Relaxed crystal structures

BN (Amm2), relaxed in r2SCAN:
{"group": "Amm2", "cell": {"a": 2.5, "b": 26.963, "c": 21.744}, "sites": [["B", "2a", 0, 0, 0], ["N", "2b", 0.5, 0, 0.9549], ["N", "4d", 0, 0.0477, 0.0369], ["B", "4e", 0.5, 0.0688, 0.0566], ["N", "4e", 0.5, 0.1127, 0.0956], ["B", "4d", 0, 0.1341, 0.115], ["N", "4d", 0, 0.1775, 0.1545], ["B", "4e", 0.5, 0.1988, 0.1741], ["N", "4e", 0.5, 0.2421, 0.2138], ["B", "4d", 0, 0.2633, 0.2335], ["N", "4d", 0, 0.3064, 0.2736], ["B", "4e", 0.5, 0.3275, 0.2933], ["N", "4e", 0.5, 0.3705, 0.3336], ["B", "4d", 0, 0.3915, 0.3535], ["N", "4d", 0, 0.4345, 0.394], ["B", "4e", 0.5, 0.4549, 0.4148]]}

BN (Amm2), relaxed in r2SCAN:
{"group": "Amm2", "cell": {"a": 2.501, "b": 6.054, "c": 6.31}, "sites": [["B", "2a", 0, 0, 0], ["N", "2b", 0.5, 0, 0.8518], ["N", "4d", 0, 0.2101, 0.1384], ["B", "4e", 0.5, 0.2985, 0.2068]]}

BN (Pm), relaxed in r2SCAN:
{"group": "Pm", "cell": {"a": 4.361, "b": 2.501, "c": 26.124, "beta": 91.59}, "sites": [["B", "1a", 0, 0, 0], ["N", "1b", 0.8425, 0.5, 0.9734], ["N", "1a", 0.3435, 0, 0.9864], ["B", "1b", 0.4991, 0.5, 0.9836], ["N", "1a", 0.9393, 0, 0.0563], ["B", "1b", 0.8992, 0.5, 0.0827], ["N", "1b", 0.798, 0.5, 0.1352], ["B", "1a", 0.7294, 0, 0.1598], ["N", "1a", 0.5808, 0, 0.2088], ["B", "1b", 0.4946, 0.5, 0.2318], ["N", "1b", 0.3158, 0.5, 0.2777], ["B", "1a", 0.2204, 0, 0.2996], ["N", "1a", 1.027, 0, 0.3438], ["B", "1b", 0.9281, 0.5, 0.3653], ["N", "1b", 0.7298, 0.5, 0.4089], ["B", "1a", 0.6299, 0, 0.4302], ["N", "1a", 0.4304, 0, 0.4736], ["B", "1b", 0.3303, 0.5, 0.495], ["N", "1b", 0.1309, 0.5, 0.5384], ["B", "1a", 0.0314, 0, 0.5598], ["N", "1a", 0.8336, 0, 0.6034], ["B", "1b", 0.7363, 0.5, 0.6251], ["N", "1b", 0.5445, 0.5, 0.6695], ["B", "1a", 0.4537, 0, 0.6919], ["N", "1a", 0.278, 0, 0.7382], ["B", "1b", 0.2009, 0.5, 0.7621], ["N", "1b", 0.0572, 0.5, 0.8115], ["B", "1a", 0.0026, 0, 0.8371], ["N", "1a", 0.9086, 0, 0.89], ["B", "1b", 0.887, 0.5, 0.9172]]}

OsB4 (P42/nmc), relaxed in r2SCAN:
{"group": "P4_2/nmc", "origin": 1, "cell": {"a": 3.832, "c": 5.406}, "sites": [["Os", "2b", 0, 0, 0.5], ["B", "8g", 0, 0.2397, 0.1196]]}

ScBN2 (R-3m), relaxed in HSE06:
{"group": "R-3m", "cell": {"a": 3.333, "c": 14.623}, "sites": [["B", "3a", 0, 0, 0], ["Sc", "3b", 0, 0, 0.5], ["N", "6c", 0, 0, 0.0909]]}

LiSi2BN4 (Pmn21), relaxed in r2SCAN:
{"group": "Pmn2_1", "cell": {"a": 5.87, "b": 4.884, "c": 4.646}, "sites": [["Li", "2a", 0.5, 0.8371, 0], ["Si", "4b", 0.2486, 0.3272, 0.0119], ["B", "2a", 0, 0.8157, 0.0123], ["N", "4b", 0.2121, 0.6611, 0.8849], ["N", "2a", 0, 0.1349, 0.9341], ["N", "2a", 0.5, 0.2131, 0.8535]]}

Mg2BN2Cl (R-3m), relaxed in r2SCAN:
{"group": "R-3m", "cell": {"a": 3.411, "c": 23.99}, "sites": [["Mg", "6c", 0, 0, 0.2482], ["B", "3a", 0, 0, 0], ["N", "6c", 0, 0, 0.0557], ["Cl", "3b", 0, 0, 0.5]]}

IrBeB3 (Pmn21), relaxed in r2SCAN:
{"group": "Pmn2_1", "cell": {"a": 3.821, "b": 5.501, "c": 3.939}, "sites": [["Ir", "2a", 0, 0.2665, 0], ["Be", "2a", 0, 0.9006, 0.2738], ["B", "2a", 0, 0.8644, 0.782], ["B", "4b", 0.2414, 0.634, 0.0074]]}

Mg2BN2Cl (P-6m2), relaxed in HSE06:
{"group": "P-6m2", "cell": {"a": 3.408, "c": 8.015}, "sites": [["B", "1a", 0, 0, 0], ["N", "2g", 0, 0, 0.1664], ["Mg", "2h", "1/3", "2/3", 0.2549], ["Cl", "1f", "2/3", "1/3", 0.5]]}

Mg2BN2Cl (P63/mmc), relaxed in HSE06:
{"group": "P6_3/mmc", "cell": {"a": 3.411, "c": 16.016}, "sites": [["B", "2a", 0, 0, 0], ["N", "4e", 0, 0, 0.0833], ["Mg", "4f", "1/3", "2/3", 0.1273], ["Cl", "2d", "1/3", "2/3", 0.75]]}

Mg2BN2Br (P-6m2), relaxed in r2SCAN:
{"group": "P-6m2", "cell": {"a": 3.466, "c": 8.266}, "sites": [["B", "1a", 0, 0, 0], ["N", "2g", 0, 0, 0.1619], ["Mg", "2h", "1/3", "2/3", 0.2455], ["Br", "1f", "2/3", "1/3", 0.5]]}
